Relaxed structures from a DFT study of these cases:
- a Ga vacancy near the interface of amorphous Al2O3 on amorphous InGaZnO4
- a Ga vacancy with added H near the interface of amorphous Al2O3 on amorphous InGaZnO4

They can include metastable forms and reference structures, such as a clean host or a free molecule. Learned potentials proposed many of the starting structures, and made any amorphous part.

A periodic cell (Al52Ga19In20O158Zn20, charge -3), relaxed in r2SCAN:
269
Lattice="11 0 0 0 11 0 0 0 25.6374" pbc="T T T"
O 7.572 9.416 0.218
Ga 8.354 3.721 0.293
O 0.28 9.853 0.269
In 2.595 3.91 0.512
Zn 6.894 0.168 0.698
Zn 3.558 0.483 0.661
O 5.778 7.157 0.809
Ga 5.716 5.256 1.115
In 10.938 6.08 1.145
In 3.604 7.462 1.098
In 9.397 9.018 1.051
O 5.823 3.167 1.217
O 8.966 5.288 1.198
O 1.39 7.651 1.163
O 3.856 5.34 1.348
O 3.06 2.146 1.64
O 9.076 2.619 1.628
Zn 10.983 2.827 1.647
O 3.333 9.763 1.603
O 0.397 0.901 1.758
Zn 1.458 9.571 1.87
O 0.919 4.423 2.186
O 5.794 0.232 2.365
O 8.773 10.532 2.48
Ga 5.797 2.06 2.612
O 9.626 7.513 2.566
O 6.38 5.468 2.934
Zn 8.443 5.779 3.024
Ga 10.345 0.241 3.095
O 4.254 7.632 3.126
Ga 2.815 1.969 3.432
Zn 8.824 2.829 3.51
O 0.385 9.677 3.521
In 4.248 9.812 3.506
O 1.028 6.675 3.753
O 7.153 2.015 3.865
O 4.568 2.614 3.921
Zn 4.965 4.622 4.016
Ga 1.299 4.829 3.974
Ga 10.706 7.941 4.007
O 2.879 0.303 4.137
In 7.354 10.851 4.155
O 9.35 4.476 4.303
Zn 2.851 7.064 4.333
In 6.007 7.247 4.317
O 1.601 2.95 4.363
O 6.017 9.305 4.432
O 10.072 1.401 4.497
O 3.171 5.12 4.577
O 7.893 6.812 5.061
O 2.928 8.799 5.144
Zn 1.584 10.165 5.057
O 8.71 9.999 5.521
Ga 5.641 2.348 5.567
Zn 0.038 2.907 5.639
O 6.134 4.146 5.591
O 10.591 8.065 5.804
O 6.431 0.764 5.934
O 0.796 4.847 5.892
In 8.297 4.905 6.023
O 4.978 6.788 6.131
In 2.708 3.951 6.353
In 9.705 0.502 6.513
O 4.058 2.3 6.634
In 8.608 8.187 6.694
O 0.737 10.687 6.713
Zn 0.262 6.476 6.766
O 9.606 2.613 6.989
In 3.809 8.274 6.993
O 1.401 2.447 7.149
Zn 2.646 0.824 7.179
Zn 5.668 5.388 7.348
O 9.399 6.217 7.417
O 4.009 10.344 7.387
O 1.688 7.609 7.614
In 6.224 10.739 7.706
O 7.393 4.438 7.851
O 6.925 8.711 7.863
Ga 0.704 9.2 7.856
O 3.909 4.516 7.998
O 8.344 0.381 8.137
In 8.026 2.531 8.537
O 9.978 8.957 8.537
O 6.014 1.905 8.623
Ga 4.31 2.615 8.598
In 0.228 2.988 8.809
O 3.207 1.137 9.113
Zn 8.55 5.461 9.086
O 4.073 8.269 9.078
O 5.764 6.057 9.302
O 1.747 9.706 9.321
O 10.893 1.058 9.509
Ga 3.747 10.135 9.465
O 9.446 3.755 9.65
Zn 2.19 7.647 9.689
O 5.608 10.457 9.732
Ga 4.187 5.272 9.761
In 6.152 8.073 9.793
O 1.651 3.925 9.966
In 9.267 10.914 9.991
Ga 9.886 7.886 10.119
Zn 1.598 0.481 10.165
O 4.411 3.475 10.326
O 0.396 6.918 10.343
O 8.283 6.971 10.254
Zn 6.064 1.24 10.546
O 8.017 1.52 10.555
O 3.059 6.281 10.761
O 9.722 9.37 11.249
Ga 2.85 3.139 11.295
O 3.281 9.896 11.418
In 1.046 5.307 11.556
O 2.151 1.517 11.657
In 9.224 2.779 11.73
O 6.101 8.743 11.732
Zn 7.727 6.299 12.125
O 5.191 1.294 12.217
O 0.052 3.532 12.295
Zn 5.056 10.309 12.296
O 8.31 4.53 12.389
O 2.788 4.418 12.588
O 10.143 0.975 12.663
Zn 3.945 6.027 12.695
Ga 2.272 9.143 12.799
Ga 0.939 1.264 12.966
O 5.896 6.363 13.045
Ga 9.734 9.008 13.088
O 0.537 8.322 13.247
O 8.324 7.828 13.259
O 3.351 7.797 13.403
Ga 6.458 8.236 13.534
Ga 5.931 2.145 13.627
O 7.822 2.157 13.608
O 0.376 5.647 13.568
O 1.697 10.69 13.715
O 6.044 3.926 13.991
Al 7.896 4.026 14.034
O 6.189 10.098 13.989
Al 0.157 3.959 14.092
O 0.963 2.357 14.391
Al 0.596 7.049 14.542
O 9.635 10.058 14.584
In 9.376 1.175 14.745
O 9.512 3.606 14.828
Al 5.796 5.561 14.815
O 7.648 5.545 15.035
O 4.026 5.73 15.041
Al 3.665 7.527 15.203
O 5.382 1.501 15.314
O 5.719 7.603 15.255
Al 1.902 10.48 15.446
O 3.246 9.345 15.47
Al 6.278 10.951 15.518
O 1.969 6.831 15.575
O 10.218 7.347 15.591
O 3.108 3.398 15.846
O 0.739 4.273 15.921
Al 2.521 5.096 15.963
O 7.877 0.462 16.14
Al 1.5 2.512 16.116
Al 8.608 6.621 16.117
Al 9.86 9.068 16.056
O 2.283 0.921 16.329
O 8.208 8.413 16.332
O 0.547 9.732 16.342
Al 4.683 2.84 16.384
O 10.6 1.905 16.592
O 5.741 4.226 16.63
Al 9.879 3.627 16.671
O 5.65 9.851 16.739
Al 6.499 8.205 16.87
Al 4.008 9.406 17.058
O 8.119 2.986 17.216
O 9.15 5.246 17.174
O 4.034 7.665 17.244
Al 7.258 4.591 17.431
O 6.996 6.476 17.364
Al 7.944 1.306 17.699
O 2.455 5.308 17.78
O 4.361 1.999 17.907
O 2.882 10.216 18.029
O 1.638 2.609 18.057
Al 1.094 9.66 18.058
Al 2.736 1.078 18.181
Al 2.843 6.942 18.332
O 1.402 7.965 18.448
O 10.463 3.616 18.479
O 10.234 9.195 18.509
O 6.545 0.675 18.597
Al 10.931 1.823 18.583
Al 1.259 4.324 18.727
O 6.783 8.586 18.656
O 0.894 0.249 18.836
O 9.304 0.883 18.769
Al 7.314 6.919 19.105
O 7.532 4.834 19.242
Al 9.473 5.078 19.164
Al 10.767 7.56 19.216
O 0.258 5.788 19.314
O 9.061 6.908 19.31
Al 5.186 1.643 19.464
Al 6.395 10.115 19.575
Al 9.44 10.336 19.639
O 3.459 1.017 19.942
O 3.539 6.749 19.942
O 4.762 9.407 19.964
O 0.476 1.945 20.415
O 6.011 2.998 20.419
O 2.028 4.153 20.381
O 6.078 6.511 20.355
O 7.938 10.013 20.486
Al 0.948 0.23 20.714
Al 6.344 4.769 20.74
O 5.781 0.546 20.909
O 9.707 4.683 20.887
O 0.106 7.779 20.941
Al 4.935 7.839 20.863
O 2.11 9.821 20.882
Al 3.789 10.548 20.915
Al 2.978 5.507 21.062
O 10.385 10.469 21.088
Al 10.944 5.997 21.424
Al 1.284 2.99 21.515
Al 6.617 1.908 21.748
O 4.401 4.702 21.765
Al 1.694 8.206 21.779
O 1.68 6.259 21.993
O 6.189 8.589 22.001
O 3.563 8.089 22.094
Al 7.607 9.533 22.157
O 8.293 2.291 22.337
O 7.294 4.846 22.32
O 1.015 0.475 22.537
Al 9.085 4.17 22.468
O 2.692 2.488 22.572
O 0.174 3.681 22.653
O 3.933 10.941 22.741
Al 4.157 3.418 22.946
O 9.882 6.051 22.887
Al 10.631 10.211 22.856
O 9.114 9.042 22.98
O 5.643 2.45 23.137
O 7.135 0.012 23.194
Al 2.498 0.842 23.306
O 0.816 8.869 23.304
Al 6.669 5.703 23.745
Al 9.33 7.434 23.738
Al 4.191 7.889 23.694
Al 8.43 1.253 23.796
Al 5.397 10.762 23.753
O 5.144 6.47 23.861
O 9.967 0.416 24.193
O 9.305 3.841 24.325
O 7.679 7.081 24.295
Al 0.086 3.855 24.358
O 5.277 9.134 24.461
O 4.08 3.46 24.72
O 2.832 7.955 24.802
O 2.144 0.48 24.961
Al 5.743 2.641 25.046
Al 1.063 8.345 25.028
O 6.691 4.54 25.148
O 5.2 0.801 25.215
O 7.52 1.891 25.198
O 1.037 5.065 25.208
O 10.306 7.598 25.227
Al 6.545 8.121 25.214
O 0.539 2.496 25.375
Al 0.424 0.679 25.5

A periodic cell (Al52Ga19In20O158Zn20, charge -2, net moment 1 μB), relaxed in r2SCAN:
269
Lattice="11 0 0 0 11 0 0 0 25.6374" pbc="T T T"
Ga 8.362 3.704 0.242
O 7.59 9.456 0.256
O 0.292 9.892 0.264
In 2.587 3.922 0.498
Zn 6.881 0.205 0.676
Zn 3.574 0.494 0.654
O 5.759 7.158 0.774
Ga 5.714 5.257 1.105
O 8.986 5.28 1.108
In 10.951 6.103 1.149
In 3.597 7.471 1.099
In 9.421 9.059 1.095
O 5.829 3.182 1.203
O 1.392 7.681 1.162
O 3.855 5.347 1.341
O 3.078 2.161 1.621
O 9.067 2.623 1.607
Zn 10.97 2.856 1.621
O 3.361 9.769 1.587
O 0.402 0.939 1.753
Zn 1.488 9.605 1.856
O 0.92 4.43 2.18
O 5.794 0.251 2.332
Ga 5.818 2.068 2.599
O 9.648 7.49 2.56
O 8.821 10.531 2.552
O 6.406 5.487 2.912
Zn 8.455 5.742 2.945
Ga 10.398 0.266 3.128
O 4.299 7.651 3.119
Ga 2.851 1.97 3.412
Zn 8.848 2.802 3.506
O 0.422 9.678 3.507
In 4.306 9.832 3.476
O 1.088 6.677 3.734
O 7.161 2.008 3.872
O 4.599 2.619 3.915
Zn 4.996 4.631 4.004
Ga 1.33 4.828 3.961
Ga 10.753 7.926 3.985
O 2.917 0.302 4.115
In 7.434 10.871 4.234
O 1.643 2.946 4.349
O 9.336 4.485 4.251
Zn 2.903 7.074 4.342
In 6.05 7.275 4.311
O 6.071 9.339 4.423
O 10.086 1.403 4.537
O 3.203 5.124 4.568
Zn 1.632 10.149 5.031
O 7.917 6.848 5.085
O 2.997 8.81 5.156
Ga 5.695 2.339 5.552
Zn 0.081 2.852 5.629
O 6.158 4.152 5.575
O 8.768 10.029 5.628
O 10.653 8.054 5.776
O 0.81 4.817 5.866
O 6.548 0.807 6.017
In 8.315 4.931 5.98
O 5.019 6.78 6.116
In 2.741 3.925 6.312
O 4.101 2.276 6.612
In 9.784 0.464 6.686
Zn 0.315 6.463 6.731
In 8.673 8.182 6.705
O 0.839 10.674 6.716
In 3.887 8.275 6.993
O 1.458 2.433 7.141
O 9.68 2.579 7.05
Zn 2.701 0.793 7.167
Zn 5.69 5.354 7.312
O 9.451 6.188 7.383
O 4.109 10.335 7.435
O 1.767 7.569 7.598
O 7.434 4.416 7.816
Ga 0.788 9.163 7.824
In 6.31 10.747 7.785
O 6.953 8.707 7.865
O 3.926 4.485 7.987
O 8.401 0.369 8.315
O 10.061 8.879 8.43
In 8.034 2.527 8.535
O 6.018 1.884 8.643
Ga 4.319 2.601 8.569
In 0.245 2.99 8.767
Zn 8.592 5.462 9.029
O 3.245 1.118 9.116
O 4.12 8.243 9.093
O 5.799 6.011 9.27
O 1.802 9.675 9.318
O 10.941 1.028 9.407
Ga 3.791 10.106 9.477
O 9.477 3.779 9.657
Ga 4.22 5.247 9.742
Zn 2.22 7.606 9.668
In 6.188 8.021 9.745
O 5.646 10.431 9.855
O 1.632 3.91 9.986
Ga 9.932 7.918 10.028
Zn 1.63 0.476 10.118
O 8.316 7.003 10.175
In 9.326 0.124 10.293
O 4.417 3.45 10.326
O 0.413 6.922 10.357
Zn 6.005 1.309 10.567
O 7.939 1.672 10.609
O 3.074 6.236 10.745
O 9.715 9.347 11.213
Ga 2.848 3.129 11.284
O 3.292 9.886 11.447
O 2.144 1.504 11.649
In 1.042 5.294 11.558
In 9.199 2.915 11.703
O 6 8.582 11.762
Zn 7.817 6.381 12.011
O 5.176 1.306 12.264
O 0.061 3.485 12.336
Zn 5.027 10.307 12.303
O 10.08 0.931 12.408
O 8.333 4.633 12.423
O 2.773 4.393 12.604
O 5.891 6.49 12.648
Zn 3.926 6.003 12.674
Ga 2.261 9.134 12.808
Ga 0.859 1.26 12.882
Ga 9.76 9.01 13.044
O 8.327 7.853 13.24
O 0.525 8.301 13.254
O 3.324 7.757 13.392
Ga 5.917 2.218 13.628
O 7.812 2.233 13.624
O 0.313 5.625 13.553
Ga 6.506 8.234 13.603
O 1.611 10.683 13.688
O 6.004 4.034 13.964
Al 7.872 4.11 14.036
O 6.197 10.088 13.953
Al 0.093 3.947 14.121
O 0.697 2.209 14.419
Al 0.549 7.019 14.534
O 9.615 10.091 14.524
In 9.373 1.211 14.741
O 9.45 3.658 14.88
O 7.576 5.6 15.032
O 4.002 5.705 15.05
Al 5.742 5.423 15.181
Al 3.605 7.503 15.183
O 5.703 7.532 15.207
O 5.391 1.521 15.305
O 3.165 9.327 15.436
Al 1.809 10.464 15.428
Al 6.27 10.951 15.493
O 1.929 6.793 15.551
O 10.164 7.332 15.571
O 3.068 3.342 15.79
O 0.748 4.238 15.88
Al 2.484 5.056 15.938
Al 9.802 9.064 15.986
O 7.869 0.437 16.122
Al 1.421 2.474 16.111
Al 8.574 6.606 16.143
O 2.216 0.898 16.316
O 8.157 8.401 16.317
Al 4.617 2.785 16.389
O 0.464 9.721 16.361
O 10.512 1.894 16.625
O 5.702 4.217 16.632
Al 9.75 3.575 16.732
O 5.601 9.824 16.666
Al 6.443 8.193 16.878
Al 3.952 9.408 17.017
O 8.014 2.937 17.248
O 9.044 5.202 17.181
O 4.02 7.66 17.198
O 6.913 6.45 17.38
Al 7.233 4.556 17.528
Al 7.906 1.245 17.711
O 2.503 5.28 17.742
O 4.303 1.978 17.91
O 1.579 2.606 18.039
O 2.834 10.199 18.006
Al 1.039 9.629 18.09
Al 2.665 1.048 18.19
Al 2.835 6.928 18.314
O 10.355 3.558 18.511
O 1.409 7.949 18.474
O 6.485 0.628 18.567
Al 10.875 1.809 18.619
O 6.75 8.584 18.644
O 10.255 9.149 18.613
Al 1.229 4.337 18.655
O 0.869 0.255 18.846
O 9.264 0.835 18.787
O 0.185 5.752 19.017
Al 7.28 6.92 19.131
Al 9.47 5.082 19.218
O 7.495 4.815 19.3
O 9.016 6.893 19.334
Al 10.766 7.48 19.266
Al 5.138 1.602 19.464
Al 6.363 10.101 19.596
Al 9.422 10.297 19.672
O 3.413 0.978 19.942
O 3.515 6.762 19.936
O 4.723 9.396 19.94
O 1.996 4.216 20.322
O 0.46 1.954 20.449
O 5.966 2.967 20.393
O 6.03 6.512 20.351
O 7.914 9.992 20.49
Al 0.922 0.227 20.736
Al 6.221 4.759 20.756
O 5.766 0.519 20.889
Al 4.913 7.851 20.865
O 2.045 9.789 20.869
Al 3.727 10.492 20.916
O 9.741 4.715 20.957
O 0.133 7.559 21.001
Al 2.983 5.517 21.05
O 10.365 10.455 21.119
Al 1.342 3.021 21.471
Al 6.588 1.879 21.723
O 4.415 4.671 21.692
Al 0.034 5.828 21.76
Al 1.685 8.174 21.799
O 6.176 8.602 21.983
O 1.794 6.256 22.118
O 3.561 8.159 22.086
Al 7.596 9.538 22.168
O 8.258 2.323 22.277
O 7.211 4.878 22.318
Al 8.905 4.189 22.449
O 2.726 2.468 22.513
O 1.013 0.472 22.551
O 0.44 3.965 22.622
O 3.922 10.93 22.725
Al 4.16 3.422 22.925
Al 10.619 10.214 22.885
O 9.097 9.045 23
O 5.64 2.455 23.116
O 9.819 6.002 23.057
O 7.135 0.048 23.166
Al 2.506 0.848 23.297
O 0.794 8.859 23.305
Al 4.177 7.907 23.69
Al 5.395 10.772 23.729
Al 8.444 1.318 23.771
Al 6.604 5.748 23.754
O 5.047 6.431 23.794
Al 9.286 7.458 23.797
O 9.961 0.449 24.182
O 9.323 3.695 24.222
Al 0.103 3.909 24.316
O 7.616 7.125 24.296
O 5.293 9.143 24.448
O 4.071 3.473 24.695
O 2.828 8 24.805
O 2.156 0.512 24.956
Al 5.731 2.655 25.028
Al 1.059 8.373 25.037
O 6.694 4.555 25.12
O 5.199 0.816 25.186
O 7.509 1.919 25.175
O 1.022 5.106 25.218
O 0.557 2.537 25.335
O 10.284 7.648 25.26
Al 6.553 8.184 25.261
Al 0.437 0.715 25.493

A periodic cell (Al52Ga19In20O158Zn20, charge -3), relaxed in r2SCAN:
269
Lattice="11 0 0 0 11 0 0 0 25.6374" pbc="T T T"
O 7.605 9.473 0.23
Ga 8.324 3.738 0.324
O 0.311 9.908 0.263
In 2.587 3.93 0.482
Zn 6.929 0.229 0.675
Zn 3.602 0.504 0.68
O 5.76 7.175 0.759
Ga 5.708 5.276 1.105
O 8.97 5.315 1.125
In 3.594 7.486 1.101
In 9.432 9.079 1.078
O 5.861 3.202 1.195
In 10.945 6.134 1.173
O 1.393 7.698 1.155
O 3.85 5.362 1.304
O 3.077 2.181 1.613
O 9.101 2.65 1.621
O 3.354 9.766 1.574
Zn 0.001 2.872 1.658
O 0.413 0.954 1.758
Zn 1.485 9.608 1.885
O 0.922 4.469 2.174
O 5.766 0.261 2.293
O 8.81 10.566 2.496
Ga 5.806 2.075 2.59
O 9.636 7.521 2.554
O 6.383 5.497 2.903
Zn 8.434 5.793 2.995
Ga 10.382 0.277 3.117
O 4.256 7.651 3.118
Ga 2.822 1.995 3.408
Zn 8.829 2.837 3.523
O 0.4 9.697 3.52
In 4.276 9.84 3.478
O 1.054 6.716 3.729
O 7.176 1.984 3.819
O 4.574 2.625 3.883
O 2.86 0.302 4.049
Zn 4.976 4.632 4.021
Ga 1.322 4.864 3.96
Ga 10.714 7.957 4.008
In 7.393 10.87 4.191
O 1.598 2.973 4.324
O 9.298 4.511 4.282
In 5.997 7.265 4.322
Zn 2.87 7.097 4.365
O 6.057 9.322 4.36
O 10.078 1.428 4.511
O 3.177 5.147 4.544
O 7.879 6.852 5.055
Zn 1.618 10.194 5.069
O 2.979 8.842 5.158
O 6.147 4.112 5.535
Ga 5.599 2.334 5.563
Zn 0.017 2.935 5.615
O 8.745 10.038 5.56
O 10.574 8.061 5.793
O 6.384 0.745 5.919
O 0.777 4.864 5.851
In 8.205 4.928 6.002
O 4.977 6.808 6.134
In 2.692 3.948 6.326
In 9.736 0.525 6.589
O 4.006 2.247 6.562
In 8.597 8.216 6.71
O 0.755 10.683 6.719
Zn 0.217 6.473 6.752
O 9.564 2.644 6.98
In 3.837 8.298 7.018
O 1.343 2.455 7.117
Zn 2.644 0.871 7.241
O 9.351 6.221 7.399
Zn 5.538 5.434 7.474
O 3.982 10.364 7.484
O 1.69 7.614 7.582
O 7.315 4.45 7.837
In 6.164 10.789 7.753
O 3.876 4.491 7.912
O 6.901 8.769 7.885
Ga 0.724 9.206 7.883
O 8.28 0.408 8.148
In 7.973 2.559 8.524
O 9.988 8.949 8.516
O 5.961 1.902 8.574
Ga 4.296 2.769 8.556
In 0.154 3.035 8.76
Zn 8.458 5.495 9.059
O 4.058 8.242 9.109
O 3.201 1.285 9.162
O 5.81 6.111 9.311
O 1.746 9.771 9.328
O 10.765 1.063 9.376
Zn 2.231 7.345 9.531
Ga 3.683 10.073 9.533
O 9.379 3.784 9.638
In 6.156 8.115 9.827
O 5.561 10.448 9.845
Zn 1.485 0.566 10.016
O 1.63 3.761 9.97
In 9.163 10.948 10.009
Ga 9.911 7.858 10.09
O 8.266 7.003 10.245
O 0.379 6.83 10.271
O 4.552 3.453 10.351
Zn 5.942 1.389 10.524
O 7.937 1.574 10.591
Ga 4.659 5.395 10.559
O 2.994 6.135 10.732
Ga 2.91 2.934 11.13
O 9.553 9.351 11.203
In 1.25 5.234 11.542
O 3.316 9.8 11.468
O 2.077 1.378 11.612
In 9.193 2.842 11.714
O 6.055 8.631 11.884
Zn 7.505 6.229 11.986
O 5.583 5.843 12.092
Zn 5.089 10.288 12.211
O 5.17 1.234 12.255
O 10.993 3.6 12.286
O 8.21 4.519 12.434
O 2.89 4.05 12.569
O 10.115 1.01 12.682
Ga 2.146 9.158 12.708
Ga 0.927 1.256 12.979
O 0.425 8.309 13.001
Ga 9.676 8.915 13.01
Zn 4.415 4.884 13.329
O 8.29 7.683 13.279
O 0.748 5.57 13.592
O 2.74 7.694 13.636
Ga 6.626 8.424 13.643
Ga 5.942 2.017 13.675
O 7.814 2.155 13.755
O 1.639 10.66 13.762
O 6.34 10.212 14.036
O 5.912 3.807 14.056
Al 0.145 3.983 14.061
Al 7.777 4.027 14.063
Al 0.975 7.113 14.318
O 0.946 2.392 14.381
O 9.595 9.967 14.523
In 9.386 1.1 14.749
O 9.498 3.786 14.833
O 7.524 5.55 15.049
O 4.127 5.756 15.191
O 5.819 7.624 15.195
O 10.386 7.286 15.289
Al 3.549 7.527 15.259
O 5.388 1.453 15.403
O 3.352 9.362 15.503
Al 1.957 10.446 15.475
Al 6.33 10.961 15.612
O 3.11 3.402 15.836
Al 5.839 5.77 15.76
Al 8.864 6.488 15.819
O 1.956 6.774 15.785
Al 9.982 8.935 15.904
O 0.719 4.234 16.049
Al 1.47 2.489 16.11
Al 2.46 5.067 16.07
O 7.945 0.379 16.205
O 2.274 0.918 16.329
O 8.379 8.182 16.336
Al 4.666 2.802 16.4
O 0.582 9.657 16.355
O 10.569 1.876 16.545
Al 9.889 3.616 16.66
O 5.761 4.183 16.752
O 5.734 9.783 16.77
Al 6.673 8.221 16.899
O 9.065 5.244 17.123
Al 4.076 9.37 17.121
O 8.123 2.922 17.214
O 4.047 7.627 17.243
O 6.686 6.408 17.371
Al 7.342 4.492 17.532
Al 7.984 1.256 17.739
O 4.338 1.987 17.93
O 2.582 5.236 17.854
O 2.886 10.199 18.003
O 1.606 2.59 18.063
Al 1.095 9.616 18.11
Al 2.709 1.05 18.195
Al 2.853 6.915 18.348
O 10.383 3.554 18.498
O 1.45 7.952 18.547
O 6.55 0.645 18.587
Al 10.925 1.809 18.624
O 10.305 9.143 18.638
Al 1.241 4.323 18.667
O 6.903 8.559 18.665
O 0.914 0.245 18.845
O 9.336 0.848 18.805
O 0.209 5.761 18.976
Al 7.291 6.847 19.125
Al 9.521 5.085 19.213
O 7.557 4.801 19.285
O 9.032 6.869 19.347
Al 10.783 7.476 19.288
Al 5.178 1.603 19.474
Al 6.415 10.081 19.585
Al 9.475 10.303 19.68
O 3.421 0.984 19.948
O 4.763 9.352 19.872
O 3.533 6.761 19.975
O 6.038 6.452 20.337
O 1.973 4.229 20.361
O 0.486 1.945 20.456
O 6.045 2.899 20.45
O 7.956 10.068 20.502
Al 0.984 0.22 20.733
Al 6.236 4.7 20.769
Al 4.945 7.823 20.849
O 5.709 0.454 20.86
O 2.108 9.792 20.878
Al 3.818 10.5 20.901
O 9.802 4.73 20.953
O 0.159 7.528 21.031
Al 3.002 5.507 21.071
O 10.426 10.439 21.122
Al 1.354 3.006 21.491
O 4.44 4.638 21.676
Al 6.641 1.72 21.81
Al 0.078 5.816 21.802
Al 1.724 8.187 21.803
O 6.243 8.572 21.912
O 3.605 8.172 22.083
O 1.834 6.254 22.164
Al 7.603 9.585 22.166
O 8.312 2.359 22.257
O 7.242 4.892 22.317
Al 8.925 4.208 22.409
O 2.747 2.469 22.524
O 1.04 0.487 22.551
O 0.445 3.95 22.646
O 3.943 10.932 22.733
Al 4.193 3.404 22.922
Al 10.638 10.248 22.895
O 7.055 0.115 23.049
O 9.105 9.082 23.018
O 5.672 2.454 23.13
O 9.822 5.955 23.1
Al 2.534 0.844 23.3
O 0.81 8.877 23.305
Al 6.621 5.762 23.744
Al 4.191 7.903 23.69
Al 5.404 10.789 23.743
O 5.057 6.423 23.771
Al 9.298 7.469 23.786
Al 8.702 1.685 23.872
O 10.03 0.532 24.207
O 9.337 3.539 24.227
Al 0.123 3.914 24.339
O 7.628 7.139 24.284
O 5.321 9.14 24.415
O 4.09 3.481 24.692
O 2.841 8.006 24.799
O 2.191 0.519 24.963
Al 5.744 2.652 25.027
Al 1.073 8.389 25.037
O 6.722 4.579 25.116
O 5.218 0.824 25.198
O 7.529 1.944 25.198
O 1.002 5.139 25.22
O 10.293 7.663 25.248
Al 6.571 8.197 25.256
O 0.621 2.565 25.362
Al 0.487 0.733 25.517
